Relaxed structures: amorphous Sb5Te80Se15

A learned potential made each cell by melting and quenching, and DFT then relaxed it at 0 K.

A cell of the glass, with its volume free (Sb4Se15Te78), relaxed in r2SCAN+rVV10:
97
Lattice="15.1075 0 0 0 15.1075 0 0 0 15.1075" pbc="T T T"
Te 1.451 11.488 0.084
Te 10.92 6.859 0.195
Te 2.416 6.924 0.306
Te 1.869 4.138 0.355
Te 8.301 8.506 0.458
Te 8.815 0.609 0.742
Te 7.058 11.459 0.898
Te 2.675 13.892 0.894
Te 13.532 12.551 1.204
Te 11.073 9.594 1.343
Te 9.533 12.616 1.365
Te 11.887 1.182 1.612
Te 5.553 1.703 1.929
Te 5.229 6.002 2.021
Te 14.142 8.859 2.238
Te 14.637 1.265 2.51
Te 14.135 4.996 2.807
Te 1.568 7.736 2.925
Se 7.428 5.123 2.994
Te 11.387 5.889 3
Te 3.982 9.772 3.019
Te 3.219 2.553 3.292
Se 6.119 11.421 3.286
Te 1.969 11.736 3.47
Te 8.55 7.354 3.711
Te 14.432 13.875 3.693
Te 10.298 2.925 3.828
Se 6.447 14.801 4.216
Te 9.198 11.047 4.448
Se 10.062 0.378 4.739
Te 14.8 3.2 4.797
Te 12.003 10.867 4.958
Se 14.99 8.493 5.36
Te 4.484 2.951 5.684
Te 3.548 6.16 5.723
Te 5.799 7.935 5.893
Sb 7.766 0.881 6.127
Se 9.345 6.943 6.136
Se 2.025 11.92 6.059
Te 4.746 0.154 6.191
Te 11.94 6.126 6.2
Te 12.063 15.088 6.532
Te 11.757 3.237 6.568
Sb 1.939 9.367 6.632
Te 8.178 9.956 6.79
Te 1.324 0.239 6.959
Te 14.873 5.376 6.987
Te 6.118 11.857 7.185
Te 7.394 5.199 7.631
Te 12.065 11.141 7.68
Te 8.186 13.802 7.973
Sb 13.551 8.735 8.056
Te 9.426 3.125 8.303
Te 4.904 8.928 8.327
Te 14.464 14.126 8.541
Te 3.432 6.377 8.593
Te 13.71 3.533 8.722
Se 0.674 9.807 8.899
Se 3.923 12.952 8.937
Te 10.687 0.353 8.995
Te 3.131 0.577 9.008
Te 2.412 3.477 9.017
Se 6.325 3.265 9.12
Te 7.444 7.599 9.862
Te 11.269 5.896 10.185
Te 5.836 13.191 10.637
Te 9.693 11.954 10.701
Te 14.783 0.474 10.842
Te 12.483 8.357 10.776
Se 5.737 0.669 11.26
Te 5.882 3.941 11.542
Te 0.362 7.033 11.458
Te 13.95 11.554 11.467
Te 9.013 1.415 11.643
Te 8.943 6.011 11.628
Te 2.99 3.612 11.683
Te 3.229 6.799 11.719
Te 6.627 9.536 11.826
Te 3.094 9.654 11.812
Se 14.758 4.623 11.964
Te 11.604 2.199 12.151
Te 11.651 13.165 12.264
Te 0.725 13.452 12.393
Te 9.109 10.172 12.807
Se 4.829 12.462 12.817
Te 8.92 14.314 13.363
Sb 5.165 15.094 13.817
Se 2.579 0.354 13.898
Te 12.581 10.455 14.076
Te 10.978 3.89 14.399
Te 14.414 4.278 14.507
Se 5.381 2.668 14.608
Te 14.679 8.559 14.598
Te 3.681 9.821 14.59
Te 8.335 3.23 14.671
Te 6.061 7.025 14.661
Te 13.219 14.817 14.697

A cell of the glass, with its volume free (Sb6Se15Te81), relaxed in r2SCAN+rVV10:
102
Lattice="15.3743 0 0 0 15.3743 0 0 0 15.3743" pbc="T T T"
Te 14.253 5.024 0.024
Te 11.753 1.011 0.105
Te 7.224 5.32 0.164
Te 1.15 6.822 0.481
Se 5.341 6.787 1.004
Te 0.706 11.184 1.122
Te 7.605 11.073 1.308
Sb 7.59 1.111 1.687
Te 9.956 3.388 1.979
Se 5.837 14.484 1.952
Te 13.932 9.113 2.194
Te 10.804 11.845 2.394
Te 11.783 7.179 2.549
Te 8.74 8.859 2.519
Te 13.414 13.007 2.477
Te 13.708 4.361 2.613
Te 12.458 0.277 2.681
Te 15.361 2.075 2.741
Te 2.375 3.54 2.741
Te 2.861 11.994 2.814
Te 8.377 5.495 2.936
Te 0.626 7.517 3.113
Te 6.118 2.956 3.411
Te 4.232 9.523 3.571
Sb 7.015 13.573 4.066
Se 9.087 15.196 4.109
Te 4 1.417 4.315
Te 11.008 2.835 4.668
Te 5.398 6.645 4.705
Se 10.464 11.899 4.908
Te 0.78 14.868 4.872
Te 14.132 10.182 5.293
Te 8.951 9.739 5.413
Te 12.136 8.263 5.546
Se 5.42 10.763 5.513
Te 1.908 12.405 5.454
Sb 8.244 1.74 5.731
Te 9.445 5.22 5.742
Te 13.628 14.254 5.892
Te 2.937 6.768 5.987
Te 13.81 5.887 6.053
Te 5.735 15.184 6.054
Te 14.815 3.071 6.53
Te 7.388 7.237 6.577
Se 2.694 4.303 6.679
Se 12.438 2.336 7.268
Sb 8.006 12.807 7.608
Te 5.115 9.883 7.898
Te 13.88 11.238 7.93
Se 9.247 10.615 8.063
Se 9.462 1.168 8.156
Sb 12.042 5.194 8.193
Te 10.37 14.166 8.329
Te 6.344 3.543 8.422
Te 2.456 10.541 8.354
Te 14.081 15.266 8.416
Te 2.387 0.862 8.627
Te 11.105 7.982 8.676
Te 1.06 13.757 8.844
Se 2.399 4.319 9.019
Te 14.017 8.749 9.142
Sb 0.029 3.173 9.432
Te 6.43 0.921 9.502
Te 8.639 4.503 9.648
Te 1.598 8.317 9.761
Se 6.594 13.166 9.783
Te 4.694 6.707 9.877
Se 14.021 5.452 9.955
Te 7.353 7.305 10.616
Te 4.008 0.946 10.843
Te 12.417 2.103 11.173
Te 10.315 7.81 11.43
Te 6.034 9.772 11.513
Te 11.204 10.536 11.603
Te 7.85 11.956 11.729
Te 11.678 4.663 11.882
Te 12.377 13.448 11.888
Te 7.87 3.018 12.033
Te 9.825 14.679 11.967
Te 13.915 9.868 12.079
Te 3.201 12.421 12.077
Te 1.244 3.142 12.247
Te 4.035 5.453 12.256
Te 1.004 14.24 12.319
Te 1.439 6.47 12.6
Te 2.077 9.266 12.607
Te 14.418 1.543 13.004
Te 6.486 14.828 13.435
Se 9.689 4.08 13.541
Te 5.579 8.407 14.298
Te 4.614 12.889 14.346
Te 8.988 7.895 14.544
Te 9.397 10.761 14.46
Te 6.249 2.053 14.599
Se 13.631 10.723 14.65
Te 13.013 13.262 14.635
Te 9.378 14.874 14.751
Te 0.981 14.861 15.031
Se 3.125 0.941 15.131
Te 11.552 6.705 15.13
Te 2.376 3.381 15.257
Te 3.191 9.619 15.372

A cell of the glass, with its volume free (Sb4Se15Te79), relaxed in r2SCAN+rVV10:
98
Lattice="15.0429 0 0 0 15.0429 0 0 0 15.0429" pbc="T T T"
Te 10.133 9.024 0.21
Te 11.461 13.477 0.537
Te 14.504 4.115 0.859
Te 3.262 10.857 0.979
Se 0.98 14.205 1.145
Te 12.87 1.939 1.266
Te 9.127 12.018 1.54
Te 2.983 5.848 1.55
Te 7.146 2.598 1.707
Te 0.076 11.528 1.892
Te 5.661 11.787 2.191
Te 6.106 14.882 2.161
Te 13.861 8.884 2.319
Te 9.666 8.18 2.888
Te 2.791 8.169 3.142
Te 13.107 13.06 3.067
Te 0.896 4.604 3.207
Te 9.773 3.448 3.255
Te 6.798 6.024 3.26
Te 11.615 10.274 3.313
Te 3.033 2.209 3.626
Te 9.786 0.328 3.905
Te 0.739 0.626 3.907
Te 5.631 8.461 4.24
Se 4.886 0.41 4.325
Te 12.515 6.473 4.357
Te 9.302 12.545 4.488
Te 12.383 3.702 4.556
Te 5.278 4.271 4.838
Te 2.286 12.877 4.843
Se 12.064 0.569 5.032
Te 5.135 11.819 4.997
Te 8.284 9.31 5.605
Se 14.544 12.843 5.572
Te 2.329 10.196 5.753
Te 8.632 3.262 6.009
Te 9.06 6.013 6.132
Se 14.378 6.903 6.071
Te 14.54 10.331 6.118
Se 0.159 1.37 6.419
Te 5.042 6.553 6.609
Te 1.248 3.557 7.039
Te 10.353 12.48 7.255
Sb 10.844 0.352 7.547
Te 11.228 8.964 7.452
Te 4.063 1.878 7.574
Te 13.827 4.941 7.778
Te 2.311 13.74 7.95
Te 6.344 0.257 8.142
Te 4.912 12.817 8.054
Se 5.245 8.944 8.304
Te 10.874 6.266 8.366
Te 7.76 9.495 8.388
Se 7.829 3.127 8.687
Te 4.656 4.624 8.807
Te 13.349 14.832 8.838
Te 1.734 7.637 9.018
Te 13.194 9.882 9.239
Te 10.367 3.108 9.26
Te 8.458 12.718 9.394
Te 1.75 10.26 9.908
Te 13.376 2.708 10.058
Se 9.613 15.022 10.064
Te 4.873 7.09 10.486
Sb 3.956 1.628 10.594
Te 14.835 6.442 10.691
Te 2.095 14.515 10.715
Se 2.18 3.58 10.82
Te 7.57 6.108 10.817
Sb 11.907 13.624 11.096
Te 12.196 8.763 11.589
Te 4.621 12.636 11.615
Te 6.709 14.429 11.622
Se 6.268 10.53 11.707
Te 9.99 4.088 12.071
Te 12.73 4.366 12.276
Te 2.914 9.838 12.353
Se 14.162 12.664 12.444
Te 0.576 2.458 12.543
Se 10.662 10.653 12.528
Se 11.738 0.622 12.671
Te 6.075 3.569 12.697
Te 3.911 5.323 12.798
Se 8.318 7.532 12.806
Te 0.808 6.627 13.327
Te 4.504 1.387 13.724
Te 0.747 9.284 14.085
Te 6.954 10.829 14.127
Sb 12.737 11.23 14.087
Te 13.819 0.098 14.338
Te 7.829 13.74 14.33
Te 4.85 7.406 14.613
Te 2.783 13.271 14.616
Te 8.813 1.516 14.794
Te 2.245 2.611 14.812
Te 7.476 6.273 14.908
Te 10.223 4.715 14.968
Te 11.94 6.949 15.039

A cell of the glass, with its volume free (Sb6Se15Te81), relaxed in r2SCAN+rVV10:
102
Lattice="15.3341 0 0 0 15.3341 0 0 0 15.3341" pbc="T T T"
Te 13.031 9.799 0.007
Te 10.153 13.487 0.18
Te 9.907 10.572 0.45
Te 0.392 9.037 0.572
Te 2.483 5.669 0.721
Te 5.995 8.565 0.945
Se 11.757 0.862 0.981
Te 15.042 4.692 1.233
Te 12.136 3.362 1.942
Te 5.875 5.98 1.882
Te 7.125 13.086 1.859
Te 1.62 12.123 2.159
Te 8.672 3.568 2.407
Te 14.065 13.241 2.502
Se 14.852 0.385 2.624
Te 3.027 14.574 2.581
Te 4.462 2.23 2.757
Te 11.291 14.438 2.853
Te 9.074 6.291 2.953
Te 13.25 10.073 2.951
Te 11.907 6.357 3.086
Te 10.368 10.065 3.106
Se 0.413 3.322 3.262
Te 8.05 0.013 3.424
Te 5.415 11.886 3.689
Te 2.911 4.362 3.934
Te 7.011 9.633 3.987
Te 3.034 8.707 4.438
Te 1.233 0.093 4.499
Te 0.734 7.092 4.585
Te 5.149 6.117 4.669
Te 1.652 11.133 4.741
Te 5.772 0.769 4.76
Te 12.737 2.646 4.985
Sb 9.994 1.649 5.385
Se 10.466 12.514 5.466
Te 12.696 5.384 5.56
Se 8.604 3.733 5.833
Te 12.786 10.06 5.871
Te 13.261 14.72 6.044
Sb 8.221 10.694 6.551
Se 9.642 8.444 6.681
Te 14.919 8.376 6.771
Te 2.241 3.57 7.078
Se 6.909 13.726 7.16
Te 3.69 5.88 7.543
Se 6.044 9.377 7.539
Sb 4.681 12.384 7.501
Sb 11.148 13.699 7.639
Se 3.236 14.621 7.567
Se 9.998 0.79 7.828
Te 7.874 6.842 7.99
Te 0.469 12.815 7.983
Te 9.641 4.694 8.126
Te 14.731 0.438 8.152
Te 13.973 3.197 8.64
Te 13.522 11.217 8.602
Te 6.803 0.561 8.67
Te 5.776 4.506 8.951
Se 9.018 11.537 9.194
Te 12.668 6.742 9.377
Te 10.58 9.487 9.428
Te 4.175 0.318 9.712
Te 2.44 9.536 9.789
Te 1.413 3.462 9.881
Te 1.26 7.003 10.015
Sb 6.514 9.974 10.052
Se 4.89 12.054 10.093
Se 4.476 8.217 10.616
Te 1.26 12.927 10.683
Te 11.01 5.256 11.017
Te 12.715 2.797 11.1
Te 7.844 3.442 11.106
Te 4.03 4.325 11.205
Te 11.799 13.964 11.191
Te 7.683 14.504 11.191
Te 9.938 0.796 11.348
Te 14.198 8.054 11.286
Te 14.146 11.655 11.433
Te 15.085 0.803 11.821
Sb 5.648 2.033 12.103
Te 11.622 9.885 12.067
Te 8.9 8.137 12.418
Te 6.624 6.465 12.594
Te 9.097 12.466 12.923
Te 14.81 5.094 12.994
Te 2.842 0.151 13.421
Te 1.918 6.386 13.355
Te 6.766 10.974 13.374
Te 13.271 14.731 13.39
Te 4.767 8.242 13.693
Se 1.4 9.83 13.708
Te 1.82 12.449 13.838
Te 15.262 2.653 14.422
Te 11.419 3.983 14.533
Se 5.687 2.404 14.694
Te 2.856 2.746 14.799
Te 4.481 11.997 14.916
Te 8.674 3.488 14.989
Te 12.071 6.983 14.953
Te 5.178 14.782 14.967
Te 9.336 7.47 15.158

A cell of the glass, with its volume free (Sb4Se15Te79), relaxed in r2SCAN+rVV10:
98
Lattice="15.197 0 0 0 15.197 0 0 0 15.197" pbc="T T T"
Te 8.689 14.708 0.206
Sb 1.202 2.168 0.269
Te 12.475 9.599 0.393
Te 11.296 0.653 0.534
Te 8.248 2.854 0.648
Te 3.764 9.311 0.642
Se 5.353 13.188 0.645
Te 1.121 10.768 0.682
Te 12.244 12.436 0.877
Te 0.175 5.718 1.071
Te 5.617 2.642 1.421
Se 2.672 0.381 1.476
Te 9.058 5.436 1.523
Te 8.025 10.44 1.546
Se 14.249 1.275 1.566
Sb 0.416 14.242 1.732
Se 14.746 9.195 1.9
Se 1.772 3.98 2.079
Te 6.342 6.429 2.059
Te 3.543 7.449 2.685
Te 9.924 8.829 2.732
Te 5.175 11.915 2.898
Te 7.641 14.222 3.351
Se 12.816 5.962 3.578
Te 10.996 12.032 3.582
Te 9.7 0.9 3.709
Te 14.293 11.042 4.247
Te 2.909 12.867 4.203
Te 9.371 4.833 4.392
Te 13.507 3.608 4.45
Te 1.713 10.415 4.835
Te 11.675 14.411 4.79
Te 0.191 0.552 4.916
Te 7.26 3.054 4.917
Te 4.889 8.881 4.958
Se 5.239 4.617 5.14
Te 2.197 2.466 5.245
Te 8.858 8.162 5.223
Te 4.634 0.508 5.446
Te 12.275 7.514 5.552
Te 8.183 10.957 5.796
Te 7.02 14.091 6.073
Te 11.477 3.244 6.309
Se 13.904 12.572 6.362
Te 3.218 7.201 6.487
Te 14.77 7.958 6.687
Te 0.95 14.001 7.171
Te 6.234 9.883 7.48
Te 0.412 5.26 7.616
Te 5.078 5.474 7.583
Se 11.446 9.929 7.566
Te 4.712 12.447 7.698
Te 12.914 1.181 7.845
Se 2.09 2.824 7.777
Sb 10.536 12.343 7.944
Te 3.53 0.124 8.054
Te 6.612 2.347 8.398
Te 8.468 6.459 8.434
Sb 13.891 10.675 8.412
Te 9.242 3.098 9.095
Te 10.548 0.683 9.55
Te 11.01 6.923 9.576
Se 12.624 12.713 9.613
Te 2.364 8.224 9.716
Te 6.808 13.589 9.825
Te 1.07 12.442 9.907
Te 3.509 11.205 10.022
Te 8.721 11.569 10.013
Te 14.381 0.59 10.306
Te 0.737 5.894 10.308
Te 12.07 4.518 10.356
Te 7.053 7.72 10.523
Te 13.52 8.785 10.939
Se 2.434 0.381 11.038
Te 5.707 2.817 10.971
Te 2.206 3.084 10.959
Se 14.907 2.696 11.601
Te 11.522 10.613 11.606
Te 8.263 0.102 11.682
Te 4.895 0.316 11.896
Te 2.451 8.981 12.364
Te 7.39 5.873 12.488
Te 10.864 3.654 12.824
Te 6.24 10.419 12.817
Te 12.273 0.396 13.156
Te 15.115 9.86 13.193
Te 9.14 13.157 13.181
Te 10.073 6.596 13.387
Te 13.752 13.191 13.352
Te 9.973 9.453 13.72
Se 1.241 5.643 13.877
Te 4.195 11.991 13.887
Te 13.181 6.811 14.024
Te 4.302 3.073 14.228
Te 3.726 5.808 14.257
Se 0.794 14.068 14.271
Te 12.883 4.175 14.778
Te 6.64 8.482 15.171

A cell of the glass, with its volume free (Sb6Se15Te81), relaxed in r2SCAN+rVV10:
102
Lattice="15.3212 0 0 0 15.3212 0 0 0 15.3212" pbc="T T T"
Se 11.345 3.287 0.155
Te 7.501 5.415 0.162
Te 13.849 13.983 0.236
Te 4.739 4.531 0.41
Te 9.966 7.231 0.591
Se 13.638 6.875 0.853
Te 7.673 10.409 0.95
Te 5.034 1.335 1.534
Sb 10.083 11.767 1.632
Te 11.043 1.067 1.698
Te 7.896 1.471 1.651
Te 1.586 5.196 1.699
Te 2.817 11.555 1.845
Te 1.733 8.899 2.002
Te 1.13 0.329 2.081
Te 14.343 4.227 2.316
Te 4.972 13.702 2.255
Te 4.3 7.85 2.374
Te 13.687 12.301 2.465
Se 10.772 5.828 2.765
Se 7.075 6.768 3.274
Sb 8.596 4.542 3.444
Te 10.927 9.589 3.38
Te 6.885 11.678 3.38
Te 0.546 2.435 3.934
Te 4.791 3.208 3.869
Te 11.551 3.05 3.956
Se 10.389 14.435 4.186
Te 15.012 13.631 4.488
Se 4.502 8.88 4.738
Te 8.038 0.241 4.803
Te 14.056 6.742 4.796
Te 1.997 12.05 4.789
Te 8.675 9.522 4.862
Te 0.231 9.05 5.152
Te 3.694 14.503 5.272
Te 12.053 0.672 5.436
Se 5.378 1.459 5.642
Te 2.681 7.009 5.657
Sb 6.667 6.748 5.854
Se 8.491 4.857 6.046
Te 0.485 4.903 6.068
Se 4.565 5.107 6.053
Te 6.538 12.631 6.373
Te 12.299 11.105 6.459
Te 9.224 11.568 6.786
Se 13.831 2.194 7.593
Te 8.391 15.168 7.56
Te 10.152 2.013 7.73
Te 10.463 7.187 7.703
Te 14.445 9.856 7.696
Te 5.135 10.45 7.652
Te 0.746 0.546 7.788
Te 2.38 2.824 7.762
Te 12.546 5.422 7.918
Te 1.175 12.178 8.024
Te 3.328 14.287 8.084
Se 12.879 14.285 8.061
Te 7.56 9.393 8.656
Te 3.589 7.93 9.101
Te 11.744 12.304 9.211
Te 6.182 2.983 9.36
Sb 12.431 1.137 9.55
Te 1.06 4.085 9.849
Te 8.984 3.555 9.894
Te 6.162 7.191 9.891
Te 10.89 8.876 9.864
Te 11.93 4.309 10.43
Te 8.021 12.162 10.406
Te 5.902 0.602 10.684
Te 0.495 12.929 10.68
Te 15.222 0.49 10.904
Te 15.158 7.324 11.012
Te 3.66 11.928 11.204
Te 2.523 9.374 11.253
Te 9 14.673 11.353
Te 9.646 6.905 11.587
Te 4.69 4.868 11.718
Te 2.697 2.935 11.785
Te 11.564 13.599 11.893
Te 13.706 9.42 12.007
Te 6.151 10.981 12.15
Te 14.72 5.132 12.818
Te 10.198 11.028 12.89
Te 8.233 4.199 13.037
Se 13.723 0.746 13.068
Te 10.611 2.588 13.153
Te 5.313 1.421 13.341
Te 8.502 8.642 13.459
Te 3.801 14.438 13.516
Te 3.857 6.487 13.914
Te 0.196 10.169 14.046
Te 0.589 12.898 14.04
Te 12.071 6.3 14.201
Te 8.131 15.293 14.578
Se 3.903 10.867 14.815
Sb 5.766 12.692 14.784
Sb 0.714 6.785 14.854
Te 14.436 2.51 14.963
Te 11.832 10.531 15.089
Se 10.515 14.463 15.139
Se 1.564 1.746 15.29
